Relaxed point defects in Mg3ZnO4 (Cm)

Each is one defect in a periodic cell, named by the atoms that it adds and removes. Nearby atoms may have rearranged, and its site needn't be the most stable one. Unless it was free, the lattice is the bulk crystal's, which may come from another functional.

One interstitial Co atom (CoMg27O36Zn9, charge +3), relaxed in r2SCAN:
73
Lattice="0 -9.8231 0 8.9291 0 4.9205 -8.5551 -4.9115 4.9702" pbc="T T T"
O -0.152 -8.019 1.118
O -0.153 -5.078 1.119
O -0.024 -1.637 1.121
Co -1.564 -6.549 1.293
O 2.658 -9.796 1.493
O 2.66 -3.292 1.494
Zn 1.746 -8.179 2.078
Zn 1.746 -4.904 2.08
Zn 1.73 -1.632 2.098
Mg -1.384 -11.459 2.527
Mg 4.343 -6.549 2.463
Mg 4.419 -3.258 2.452
Mg 4.418 -0.017 2.45
Mg -1.297 -8.416 2.696
Mg -1.301 -4.681 2.696
O -1.341 -6.549 3.356
O 4.459 -8.18 3.538
O 4.46 -4.919 3.539
O 4.527 -1.637 3.542
O -1.295 -9.949 3.73
O -1.296 -3.149 3.728
O 1.428 -11.459 4.05
O -4.4 -9.79 4.003
O 7.192 -9.823 3.982
O 1.265 -8.203 3.973
O -4.488 -6.547 4.011
O 1.268 -4.893 3.975
O -4.4 -3.304 4.004
O 7.189 -3.274 3.988
O 7.253 -6.55 4.274
Mg 6.19 -8.241 4.428
Mg 6.19 -4.86 4.43
Mg -5.31 -11.458 4.488
Mg 0.392 -6.548 4.509
Mg 6.249 -1.636 4.481
Mg 0.451 -9.882 4.614
Mg -5.425 -8.183 4.551
Mg -5.425 -4.911 4.552
Mg 0.45 -3.216 4.611
Mg -8.227 -11.46 4.832
Mg 8.914 -9.819 4.927
Mg 3.047 -8.177 4.891
Mg -2.749 -6.549 4.924
Mg 3.049 -4.923 4.893
Mg 8.914 -3.279 4.927
Mg 3.177 -1.638 4.94
Mg -2.717 -13.076 5.049
Mg -2.719 -9.846 5.049
O 3.178 -9.776 6.002
O -2.732 -8.167 6.024
O 3.047 -6.55 6.001
O -2.732 -4.933 6.024
O 3.179 -3.322 6.002
O -2.736 -11.461 6.165
O -5.931 -11.454 6.374
O 6.042 -7.977 6.42
O -0.037 -6.553 6.407
O 6.043 -5.123 6.419
O 5.84 -1.633 6.432
O 0.003 -13.09 6.529
O 0.002 -9.833 6.533
Zn -0.948 -11.463 6.978
Zn 4.841 -9.861 7.015
Zn -1.002 -8.169 7.018
Zn 4.702 -6.547 7.023
Zn -0.997 -4.932 7.012
Zn 4.837 -3.222 7.018
Mg 1.778 -9.782 7.393
Mg 1.667 -6.55 7.444
Mg 1.776 -3.318 7.392
O 1.962 -11.462 8.376
O 1.771 -8.2 8.54
O 1.771 -4.899 8.54

One interstitial Co atom (CoMg27O36Zn9, charge +1, atomic moments summing to 2 μB), loosely relaxed in r2SCAN:
73
Lattice="0 -9.8231 0 8.9291 0 4.9205 -8.5551 -4.9115 4.9702" pbc="T T T"
O -0.061 -8.2 1.034
O -0.131 -4.884 1.014
O 0.007 -1.651 1.074
Zn 1.672 -8.362 1.883
Zn 1.527 -4.612 1.906
Zn 1.731 -1.624 2.059
Mg -1.351 -11.463 2.5
Mg -1.404 -8.187 2.488
Mg -1.469 -4.918 2.48
Mg 4.459 -3.302 2.483
Mg 4.462 -0.012 2.48
Co 2.232 -6.372 3.123
O -1.268 -9.807 3.57
O 4.556 -8.223 3.593
O -1.378 -6.547 3.58
O 4.516 -4.946 3.56
O -1.269 -3.304 3.566
O 4.492 -1.657 3.556
O 1.356 -11.459 3.993
O -4.456 -9.831 4.007
O 1.371 -8.09 3.979
O -4.477 -6.562 4.012
O -4.431 -3.301 3.991
O 7.133 -3.271 3.959
O 7.174 -0.027 3.986
O 1.364 -4.96 4.14
Mg -5.361 -11.488 4.513
Mg 0.449 -9.797 4.529
Mg -5.403 -8.194 4.522
Mg 6.273 -8.216 4.534
Mg -5.393 -4.923 4.52
Mg 6.25 -4.914 4.51
Mg 6.207 -1.641 4.505
Mg 0.241 -6.549 4.643
Mg 0.426 -3.268 4.572
Mg -2.696 -9.824 4.92
Mg -2.691 -3.296 4.93
Mg 3.102 -1.633 4.928
Mg 3.173 -8.204 4.981
Mg -2.77 -6.559 4.97
Mg 3.223 -4.88 5.056
O -2.617 -11.467 5.97
O 3.095 -9.838 6.027
O -2.742 -8.206 6.027
O 3.108 -6.564 6.047
O -2.727 -4.916 6.034
O 3.098 -3.23 6.051
O -5.607 -11.697 6.427
O 0.034 -9.8 6.449
O 5.812 -8.199 6.439
O -5.802 -4.974 6.45
O 5.757 -4.915 6.408
O 5.854 -1.633 6.441
O -5.816 -8.154 6.456
O -0.04 -6.561 6.537
O 0.019 -3.293 6.481
Zn -0.909 -11.451 6.975
Zn 4.851 -9.846 6.991
Zn -1.013 -8.216 7.01
Zn 4.851 -6.576 7.015
Zn -1.005 -4.898 7.032
Zn 4.856 -3.238 6.992
Mg 1.74 -9.825 7.445
Mg 1.722 -6.556 7.439
Mg 1.733 -13.099 7.458
Mg -3.851 -11.518 7.452
O 1.783 -8.194 8.535
O 1.794 -4.918 8.53
O 1.798 -11.458 8.555
O -1.406 -11.47 8.903
Mg 0.336 -11.465 9.845
Mg 0.312 -8.143 9.811
Mg 0.354 -4.949 9.85

One interstitial Co atom (CoMg27O36Zn9, charge -1, atomic moments summing to 1.6 μB), loosely relaxed in r2SCAN:
73
Lattice="0 -9.8231 0 8.9291 0 4.9205 -8.5551 -4.9115 4.9702" pbc="T T T"
Mg 0.204 -3.283 0.201
O -0.012 -8.202 1.064
O 0.063 -4.994 1.119
O 0.034 -1.573 1.111
O 2.589 -3.27 1.464
Zn 1.733 -8.195 2.034
Zn 1.782 -4.98 2.08
Zn 1.757 -1.563 2.087
Mg -1.373 -4.867 2.421
Mg 4.36 -3.264 2.407
Mg -1.376 -11.424 2.462
Mg -1.351 -8.168 2.497
Mg 4.49 -6.547 2.476
O 4.531 -8.196 3.538
O -1.347 -6.485 3.512
O 4.506 -4.881 3.538
O -1.298 -3.246 3.529
O 4.52 -1.664 3.523
O -1.325 -9.812 3.597
O -4.713 -6.465 3.818
O -4.545 -9.857 3.926
O 1.373 -11.446 4
O 1.318 -8.198 3.965
O 7.169 -6.563 3.974
O 1.354 -4.903 3.991
O -4.441 -3.271 3.981
O 7.156 -0.021 3.955
O 7.324 -3.383 4.337
Mg 6.286 -1.718 4.444
Mg 6.24 -8.214 4.508
Mg 0.398 -6.537 4.484
Mg 6.202 -4.946 4.549
Mg -5.502 -4.826 4.508
Mg 0.419 -3.262 4.495
Mg -5.382 -11.5 4.576
Mg 0.402 -9.829 4.58
Mg -5.341 -8.168 4.561
Mg -2.96 -6.332 4.62
Mg -2.7 -13.031 4.895
Mg -2.781 -9.766 4.902
Mg 3.079 -8.202 4.862
Mg 3.085 -4.898 4.912
Mg 3.128 -1.638 4.906
O -3.208 -8.016 5.682
O 3.059 -6.567 5.927
O -2.787 -4.857 5.921
O -2.736 -11.403 5.994
O 3.193 -9.817 5.953
O 3.079 -3.268 6.002
Co -1.549 -7.35 6.264
O 5.866 -8.172 6.433
O 0.092 -6.511 6.44
O -5.804 -4.89 6.443
O -0.049 -3.332 6.404
O 5.85 -1.646 6.386
O -5.778 -11.494 6.49
O 0.309 -10.146 6.514
O 5.79 -4.925 6.452
Zn 4.918 -9.83 6.93
Zn 4.797 -6.574 6.857
Zn -1.003 -11.537 6.992
Zn -1.046 -4.927 6.976
Zn 4.841 -3.254 6.961
Mg -4.078 -4.921 7.405
Mg 1.671 -3.282 7.381
Mg 2.004 -9.936 7.486
Mg 1.801 -6.564 7.45
Zn -0.524 -8.778 7.574
O 1.766 -8.251 8.508
O 1.725 -4.893 8.488
O 1.837 -11.554 8.57
Mg 0.38 -11.483 9.87
Mg 0.341 -4.911 9.855

One interstitial Co atom (CoMg27O36Zn9, atomic moments summing to 1 μB), relaxed in r2SCAN:
73
Lattice="0 -9.8231 0 8.9291 0 4.9205 -8.5551 -4.9115 4.9702" pbc="T T T"
Mg 0.007 -9.817 0.005
Mg -0.008 -6.55 0.017
O -0.236 -4.77 0.865
O -0.049 -8.197 1.095
O 0.003 -1.633 1.088
O 2.715 -9.799 1.509
Zn 1.528 -4.333 1.562
Zn 1.66 -8.277 2.123
Zn 1.732 -1.547 2.096
Mg 4.432 -9.813 2.489
Mg -1.385 -8.234 2.536
Mg -1.375 -4.945 2.495
Mg 4.465 -3.283 2.491
Mg -1.368 -1.687 2.503
Mg 4.6 -6.587 2.559
Co 2.034 -5.973 2.864
O -1.309 -9.881 3.609
O 4.556 -8.232 3.638
O -1.335 -6.583 3.603
O 4.6 -4.902 3.608
O -1.277 -3.326 3.599
O 4.466 -1.628 3.572
O 7.08 -3.206 3.911
O -4.481 -9.834 4.027
O 7.196 -9.841 4.013
O 7.175 -6.581 3.995
O -4.43 -6.495 3.989
O -4.432 -3.287 4.015
O 1.347 -1.712 4.02
O 1.335 -8.308 4.107
O 1.348 -5.048 4.298
Mg -5.35 -8.128 4.441
Mg 6.173 -1.603 4.515
Mg -5.381 -11.495 4.562
Mg 0.389 -9.928 4.599
Mg 6.271 -8.216 4.572
Mg 0.327 -6.69 4.642
Mg -5.403 -4.902 4.56
Mg 6.331 -4.893 4.552
Mg 0.431 -3.356 4.585
Mg -2.735 -9.858 4.956
Mg 3.119 -8.227 4.972
Mg -2.739 -6.546 4.972
Mg 3.221 -4.95 5.027
Mg -2.698 -3.3 4.965
Mg 3.094 -1.667 4.956
O -2.675 -11.485 6.042
O -2.746 -8.21 6.007
O 3.1 -9.871 6.062
O 3.156 -6.607 6.075
O -2.726 -4.922 6.069
O 3.113 -3.286 6.059
O -5.713 -7.913 6.339
O 5.826 -4.922 6.449
O -5.639 -11.715 6.471
O -0.001 -9.854 6.517
O 5.838 -8.233 6.484
O -0.029 -6.593 6.545
O 0.007 -3.304 6.501
O 5.839 -1.659 6.451
Zn -0.959 -11.499 7.044
Zn 4.847 -9.862 7.008
Zn -1.03 -8.23 6.984
Zn 4.904 -6.571 7
Zn 4.864 -3.292 7.012
Zn -0.988 -4.933 7.051
Mg 1.743 -6.535 7.42
Mg 1.734 -13.107 7.459
Mg 1.732 -9.839 7.471
O 1.794 -8.174 8.521
O 1.794 -4.92 8.542
O 1.798 -11.476 8.571
Mg 0.253 -8.032 9.712

One interstitial Co atom (CoMg27O36Zn9, charge +2, atomic moments summing to 2.9 μB), loosely relaxed in r2SCAN:
73
Lattice="0 -9.8231 0 8.9291 0 4.9205 -8.5551 -4.9115 4.9702" pbc="T T T"
Mg 0.03 -3.273 0.117
O -0.018 -8.186 1.069
O 0.002 -4.943 1.134
O 0.001 -1.605 1.137
O 2.703 -9.806 1.506
O 2.704 -6.565 1.505
Zn 1.712 -8.184 2.041
Zn 1.793 -4.889 2.007
Zn 1.792 -1.658 2.011
Mg -1.43 -8.184 2.381
Mg -1.387 -11.446 2.519
Mg 4.431 -9.817 2.48
Mg 4.432 -6.554 2.48
Mg -1.384 -4.928 2.519
O 4.561 -4.896 3.538
O 4.56 -1.652 3.537
O 4.477 -8.185 3.567
O -1.326 -3.275 3.591
O -1.266 -9.743 3.681
O -1.264 -6.628 3.68
O 1.469 -4.794 3.945
O 1.47 -1.752 3.948
O -4.485 -13.094 4.035
O -4.534 -9.823 3.98
O -4.534 -6.543 3.978
O 7.187 -6.542 3.966
O 7.186 -0.003 3.968
O 1.226 -8.186 4.05
O 7.172 -3.271 4.186
Mg -5.465 -11.476 4.533
Mg 0.629 -10.011 4.501
Mg -5.48 -8.183 4.473
Mg 6.223 -8.184 4.478
Mg 0.637 -6.36 4.507
Mg -5.463 -4.891 4.535
Mg 0.416 -3.274 4.508
Mg 6.23 -4.945 4.569
Mg 6.228 -1.599 4.57
Mg -2.844 -9.907 4.938
Mg 3.081 -8.187 4.92
Mg -2.843 -6.464 4.936
Mg 3.181 -4.851 4.924
Mg 3.182 -1.694 4.926
Mg -2.744 -13.097 4.96
Co -0.832 -8.186 4.989
O -2.745 -11.472 6.045
O 3.01 -9.842 5.961
O -2.604 -8.185 5.971
O 3.009 -6.528 5.957
O -2.746 -4.9 6.046
O 3.143 -3.274 6.058
O -0.061 -9.737 6.371
O -5.777 -8.184 6.4
O 5.759 -8.183 6.412
O -0.058 -6.629 6.373
O -0.014 -3.273 6.426
O 5.813 -11.415 6.49
O 5.813 -4.949 6.49
Zn -1.011 -11.472 7.004
Zn 4.759 -9.817 6.959
Zn 4.761 -6.548 6.958
Zn -1.012 -4.893 7.007
Zn 4.866 -3.27 7.036
Mg 1.714 -13.097 7.409
Mg 1.684 -9.832 7.412
Mg -4.07 -8.186 7.41
Zn -0.895 -8.175 7.375
Mg 1.69 -6.536 7.415
O 1.747 -11.454 8.492
O 1.682 -8.184 8.495
O 1.747 -4.915 8.495
Mg 0.372 -11.456 9.879
Mg 0.371 -4.915 9.881

One interstitial Co atom (CoMg27O36Zn9, charge +4, atomic moments summing to 1 μB), loosely relaxed in r2SCAN:
73
Lattice="0 -9.8231 0 8.9291 0 4.9205 -8.5551 -4.9115 4.9702" pbc="T T T"
O -0.171 -7.985 1.127
O -0.173 -5.107 1.126
O -0.022 -1.634 1.115
Co -1.589 -6.547 1.299
O 2.649 -9.803 1.486
O 2.652 -3.291 1.485
Zn 1.763 -8.185 2.093
Zn 1.762 -4.906 2.094
Zn 1.723 -1.635 2.098
Mg 4.414 -3.254 2.449
Mg 4.415 -0.02 2.447
Mg -1.385 -11.458 2.526
Mg 4.337 -6.548 2.459
Mg -1.277 -8.426 2.715
Mg -1.282 -4.672 2.714
O -1.332 -6.549 3.338
O 4.45 -8.179 3.53
O 4.453 -4.918 3.533
O 4.526 -1.637 3.535
O -1.293 -9.958 3.736
O -1.295 -3.139 3.733
O 1.431 -11.46 4.043
O -4.394 -9.788 4.012
O 7.192 -9.82 3.978
O 1.254 -8.207 3.97
O -4.474 -6.548 3.997
O 1.259 -4.89 3.972
O -4.396 -3.306 4.015
O 7.191 -3.273 3.986
O 7.272 -6.55 4.317
Mg 6.18 -8.245 4.411
Mg 6.183 -4.854 4.412
Mg -5.303 -11.458 4.494
Mg -5.427 -8.186 4.542
Mg 0.4 -6.548 4.509
Mg -5.429 -4.911 4.542
Mg 6.245 -1.633 4.476
Mg 0.451 -9.889 4.616
Mg 0.45 -3.21 4.612
Mg -8.162 -11.456 4.849
Mg 8.909 -9.813 4.925
Mg 3.043 -8.182 4.886
Mg -2.745 -6.549 4.926
Mg 3.045 -4.919 4.889
Mg 8.914 -3.28 4.926
Mg 3.177 -1.638 4.931
Mg -2.711 -13.071 5.054
Mg -2.711 -9.85 5.053
O 3.178 -9.777 5.999
O -2.725 -8.164 6.024
O 3.044 -6.551 5.994
O -2.725 -4.935 6.023
O 3.176 -3.322 5.998
O -2.732 -11.46 6.177
O -5.948 -11.457 6.368
O 6.073 -7.947 6.408
O -0.047 -6.551 6.407
O 6.07 -5.161 6.409
O 5.84 -1.636 6.429
O -0.003 -13.091 6.532
O -0.002 -9.826 6.537
Zn -0.939 -11.459 6.957
Zn 4.806 -9.913 7.037
Zn -1.002 -8.169 7.021
Zn 4.68 -6.558 7.017
Zn -0.997 -4.928 7.013
Zn 4.797 -3.174 7.04
Mg 1.777 -9.777 7.392
Mg 1.665 -6.549 7.446
Mg 1.773 -3.32 7.391
O 1.981 -11.461 8.361
O 1.768 -8.196 8.54
O 1.766 -4.9 8.54
